Relaxed structures: LiCu3TiTe4

In LiCu3TiTe4, a fraction x of the Ti atoms was replaced by Zr. Every composition used one cell of 18 atoms with 2 of these sites, and the atoms and the lattice relaxed.

LiCu3TiTe4 (P-43m), relaxed in PBEsol (VASP):
{"group": "P-43m", "cell": {"a": 6.015}, "sites": [["Cu", "3c", 0, 0.5, 0.5], ["Li", "1a", 0, 0, 0], ["Te", "4e", 0.2521, 0.2521, 0.2521], ["Ti", "1b", 0.5, 0.5, 0.5]]}

LiCu3TiTe4 (P-43m), relaxed in WC (GPAW):
{"group": "P-43m", "cell": {"a": 6.019}, "sites": [["Cu", "3c", 0, 0.5, 0.5], ["Li", "1a", 0, 0, 0], ["Te", "4e", 0.2524, 0.2524, 0.2524], ["Ti", "1b", 0.5, 0.5, 0.5]]}

Li2Cu6ZrTiTe8 (F-43m), relaxed in PBEsol (VASP):
{"group": "F-43m", "cell": {"a": 12.12}, "sites": [["Cu", "24g", 0.0011, 0.25, 0.25], ["Li", "4a", 0, 0, 0], ["Li", "4b", 0, 0, 0.5], ["Te", "16e", 0.1225, 0.1225, 0.8775], ["Te", "16e", 0.1267, 0.1267, 0.3733], ["Ti", "4c", 0.25, 0.25, 0.25], ["Zr", "4d", 0.25, 0.25, 0.75]]}

Li2Cu6ZrTiTe8 (F-43m), relaxed in WC (GPAW):
{"group": "F-43m", "cell": {"a": 12.126}, "sites": [["Cu", "24g", 0.001, 0.25, 0.25], ["Li", "4a", 0, 0, 0], ["Li", "4b", 0, 0, 0.5], ["Te", "16e", 0.1227, 0.1227, 0.8773], ["Te", "16e", 0.1268, 0.1268, 0.3732], ["Ti", "4c", 0.25, 0.25, 0.25], ["Zr", "4d", 0.25, 0.25, 0.75]]}

LiCu3ZrTe4 (P-43m), relaxed in r2SCAN (VASP):
{"group": "P-43m", "cell": {"a": 6.18}, "sites": [["Cu", "3c", 0, 0.5, 0.5], ["Li", "1a", 0, 0, 0], ["Te", "4e", 0.2477, 0.2477, 0.2477], ["Zr", "1b", 0.5, 0.5, 0.5]]}

LiCu3ZrTe4 (P-43m), relaxed in PBEsol (VASP):
{"group": "P-43m", "cell": {"a": 6.101}, "sites": [["Cu", "3c", 0, 0.5, 0.5], ["Li", "1a", 0, 0, 0], ["Te", "4e", 0.2462, 0.2462, 0.2462], ["Zr", "1b", 0.5, 0.5, 0.5]]}
